Relaxed structures: Mo2Ir3B5

One point defect at a time was put into Mo2Ir3B5: B vacancy (site 3 of 3); C interstitial. The perfect cell has 50 atoms. Its lattice was held, and the atoms relaxed.

Mo2Ir3B5 (Imm2), relaxed in r2SCAN:
{"group": "Imm2", "cell": {"a": 2.884, "b": 15.641, "c": 4.702}, "sites": [["B", "2a", 0, 0, 0.6593], ["B", "4d", 0, 0.2789, 0.1984], ["B", "4d", 0, 0.2798, 0.8015], ["Ir", "2b", 0, 0.5, 0.502], ["Ir", "4d", 0, 0.406, 0.0003], ["Mo", "4d", 0, 0.1516, 0.9994]]}

Mo2Ir3B5 (Imm2), relaxed in PBEsol:
{"group": "Imm2", "cell": {"a": 2.87, "b": 15.618, "c": 4.669}, "sites": [["B", "2a", 0, 0, 0.6593], ["B", "4d", 0, 0.2791, 0.1986], ["B", "4d", 0, 0.2799, 0.8006], ["Ir", "2b", 0, 0.5, 0.5047], ["Ir", "4d", 0, 0.4058, 0.0002], ["Mo", "4d", 0, 0.1512, 0.9989]]}

A neutral B vacancy (site 3 of 3) in Mo2Ir3B5 (Imm2), 50-atom cell, relaxed in r2SCAN:
49
Lattice="5.7672 0 -4.7018 4.3254 -7.8203 2.3509 -4.3254 -7.8203 -2.3509" pbc="T T T"
Ir 5.776 -14.158 -4.683
Mo 2.88 -10.191 -4.698
Ir 1.443 -7.844 -4.694
Ir 4.325 -7.828 -4.709
Mo 2.87 -5.495 -4.689
B 2.887 -12.184 -3.766
B 5.81 -12.184 -3.767
B 2.906 -3.474 -3.806
B 5.743 -3.469 -3.805
B 1.445 -11.269 -3.273
B 4.334 -11.268 -3.274
B 7.273 -11.248 -3.297
B 1.452 -4.37 -3.297
B 4.325 -4.387 -3.311
B 7.194 -4.369 -3.295
Ir 7.214 -9.301 -2.359
Ir 1.436 -6.338 -2.353
Ir 7.2 -6.339 -2.363
Mo 4.323 -2.378 -2.357
Ir 2.884 -0.005 -2.354
Mo 1.46 -13.268 -2.33
Mo 4.325 -13.272 -2.334
Ir -1.444 -9.316 -2.346
Ir 1.448 -9.3 -2.341
Ir 4.322 -9.3 -2.339
Ir -1.442 -6.33 -2.313
Ir 4.328 -6.344 -2.347
Mo 1.423 -2.355 -2.35
B -2.878 -7.818 -1.622
B -0.011 -7.818 -1.629
B 2.884 -7.813 -1.607
B 5.771 -7.819 -1.616
B 8.651 -7.798 -1.599
B -1.441 -11.283 -1.414
B 1.466 -11.292 -1.376
B 4.306 -11.289 -1.379
B 1.397 -4.364 -1.431
B 4.325 -4.366 -1.415
B 0.001 -12.198 -0.931
B 2.887 -12.213 -0.87
B 2.87 -3.453 -0.945
B -0.055 -3.423 -0.95
Mo 0.021 -10.192 0.006
Mo 2.887 -10.101 -0.01
Ir 1.43 -7.814 0.001
Ir 4.334 -7.794 0.002
Mo 0.006 -5.484 0.003
Mo 2.867 -5.441 -0.007
Ir -0.003 -1.476 -0.009

A neutral B vacancy (site 3 of 3) in Mo2Ir3B5 (Imm2), 50-atom cell, relaxed in PBEsol:
49
Lattice="5.7397 0 -4.6688 4.3048 -7.8088 2.3344 -4.3048 -7.8088 -2.3344" pbc="T T T"
Ir 5.748 -14.133 -4.65
Mo 2.867 -10.171 -4.669
Ir -1.434 -7.812 -4.657
Ir 1.435 -7.832 -4.652
Ir 4.304 -7.816 -4.664
Mo 2.861 -5.493 -4.657
Mo 5.741 -5.483 -4.666
B 2.89 -3.466 -3.78
B 5.716 -3.461 -3.78
B 2.875 -12.167 -3.739
B 5.787 -12.166 -3.736
B 1.438 -11.251 -3.253
B 4.317 -11.249 -3.255
B 7.264 -11.242 -3.289
B 1.446 -4.365 -3.278
B 4.304 -4.382 -3.288
B 7.158 -4.365 -3.275
Mo 1.454 -13.252 -2.315
Mo 4.305 -13.257 -2.32
Ir -1.437 -9.306 -2.329
Ir 1.44 -9.288 -2.326
Ir 4.304 -9.288 -2.324
Ir 7.181 -9.294 -2.343
Ir -1.436 -6.312 -2.296
Ir 1.429 -6.325 -2.336
Ir 4.308 -6.331 -2.329
Ir 7.168 -6.326 -2.343
Mo 4.301 -2.369 -2.342
Mo 1.416 -2.347 -2.336
B -2.865 -7.808 -1.614
B -0.012 -7.806 -1.621
B 2.87 -7.801 -1.595
B 5.746 -7.808 -1.605
B 8.609 -7.791 -1.591
B -1.435 -11.265 -1.402
B 1.46 -11.271 -1.367
B 4.285 -11.268 -1.371
B 1.384 -4.358 -1.418
B 4.305 -4.361 -1.403
B -0.084 -3.431 -0.959
B 0.002 -12.181 -0.928
B 2.853 -3.447 -0.942
B 2.875 -12.191 -0.848
Mo 0.022 -10.171 0.002
Mo 2.874 -10.075 -0.02
Ir 1.422 -7.801 0.013
Ir 4.315 -7.781 0.016
Mo 2.853 -5.439 -0.008
Ir -0.006 -1.481 -0.011

A neutral C interstitial in Mo2Ir3B5 (Imm2), 50-atom cell, relaxed in r2SCAN:
51
Lattice="5.7672 0 -4.7018 4.3254 -7.8203 2.3509 -4.3254 -7.8203 -2.3509" pbc="T T T"
Mo 2.889 -10.22 -4.71
Ir 1.478 -7.834 -4.654
Ir 4.365 -7.834 -4.701
Mo 2.889 -5.449 -4.71
B 2.881 -12.19 -3.763
B 5.768 -12.202 -3.768
B 2.881 -3.479 -3.763
B 5.768 -3.467 -3.768
B 1.443 -11.275 -3.289
B 4.328 -11.288 -3.288
B 7.207 -11.298 -3.308
B 1.443 -4.394 -3.289
B 4.328 -4.381 -3.288
B 7.207 -4.371 -3.308
Mo 1.443 -13.267 -2.368
Ir -1.463 -9.313 -2.356
Ir 4.35 -9.309 -2.354
Ir 7.222 -9.34 -2.359
Ir -1.463 -6.356 -2.356
Ir 4.35 -6.36 -2.354
Ir 7.222 -6.329 -2.359
Mo 1.443 -2.402 -2.368
Mo 4.33 -13.275 -2.347
Ir 1.43 -9.306 -2.348
Ir 1.43 -6.363 -2.348
Mo 4.33 -2.394 -2.347
B -0.034 -7.834 -1.687
B 2.889 -7.834 -1.736
B 5.785 -7.834 -1.658
B -2.866 -7.834 -1.56
B -1.444 -11.287 -1.426
B 1.44 -11.295 -1.43
B 4.33 -11.301 -1.425
B 8.65 -7.834 -1.382
B -1.444 -4.382 -1.426
B 1.44 -4.374 -1.43
B 4.33 -4.368 -1.425
B 0 -12.2 -0.956
B 0 -3.469 -0.956
B 2.882 -12.211 -0.948
B 2.882 -3.458 -0.948
Ir -0.006 -14.165 -0.003
Mo -0.007 -10.223 -0.016
Mo 2.88 -10.249 -0.025
Ir 1.47 -7.834 -0.008
Ir 4.287 -7.834 -0.01
Ir 7.145 -7.834 0.023
Mo -0.007 -5.446 -0.016
Mo 2.88 -5.42 -0.025
Ir -0.006 -1.504 -0.003
C 2.884 -7.834 1.539

A neutral C interstitial in Mo2Ir3B5 (Imm2), 50-atom cell, relaxed in PBEsol:
51
Lattice="5.7397 0 -4.6688 4.3048 -7.8088 2.3344 -4.3048 -7.8088 -2.3344" pbc="T T T"
Mo 2.876 -10.198 -4.679
Ir 4.343 -7.823 -4.657
Mo 2.876 -5.448 -4.679
Ir 1.472 -7.823 -4.608
B 2.867 -12.173 -3.736
B 5.74 -12.186 -3.741
B 2.867 -3.473 -3.736
B 5.74 -3.46 -3.741
B 1.436 -11.257 -3.269
B 4.307 -11.269 -3.268
B 7.172 -11.281 -3.288
B 1.436 -4.389 -3.269
B 4.307 -4.377 -3.268
B 7.172 -4.365 -3.288
Mo 1.435 -13.254 -2.353
Mo 1.436 -2.392 -2.353
Mo 4.309 -13.263 -2.331
Ir -1.455 -9.302 -2.339
Ir 1.423 -9.298 -2.331
Ir 4.328 -9.3 -2.339
Ir 7.19 -9.332 -2.344
Ir -1.455 -6.344 -2.339
Ir 1.423 -6.348 -2.331
Ir 4.328 -6.346 -2.339
Ir 7.19 -6.314 -2.344
Mo 4.309 -2.383 -2.331
B -0.034 -7.823 -1.678
B 2.874 -7.823 -1.728
B 5.76 -7.823 -1.653
B -2.855 -7.823 -1.552
B -1.437 -11.269 -1.416
B 1.433 -11.276 -1.419
B 4.309 -11.282 -1.415
B 8.609 -7.823 -1.378
B -1.437 -4.378 -1.416
B 1.433 -4.37 -1.419
B 4.309 -4.364 -1.415
B 0.001 -12.183 -0.952
B 0.001 -3.463 -0.952
B 2.868 -12.195 -0.944
B 2.868 -3.451 -0.944
Ir -0.006 -14.14 -0.006
Mo -0.007 -10.201 -0.017
Mo 2.867 -10.225 -0.025
Ir 1.461 -7.823 -0.002
Ir 4.268 -7.823 -0.007
Ir 7.111 -7.823 0.034
Mo -0.007 -5.445 -0.017
Mo 2.867 -5.421 -0.025
Ir -0.006 -1.506 -0.006
C 2.87 -7.823 1.543
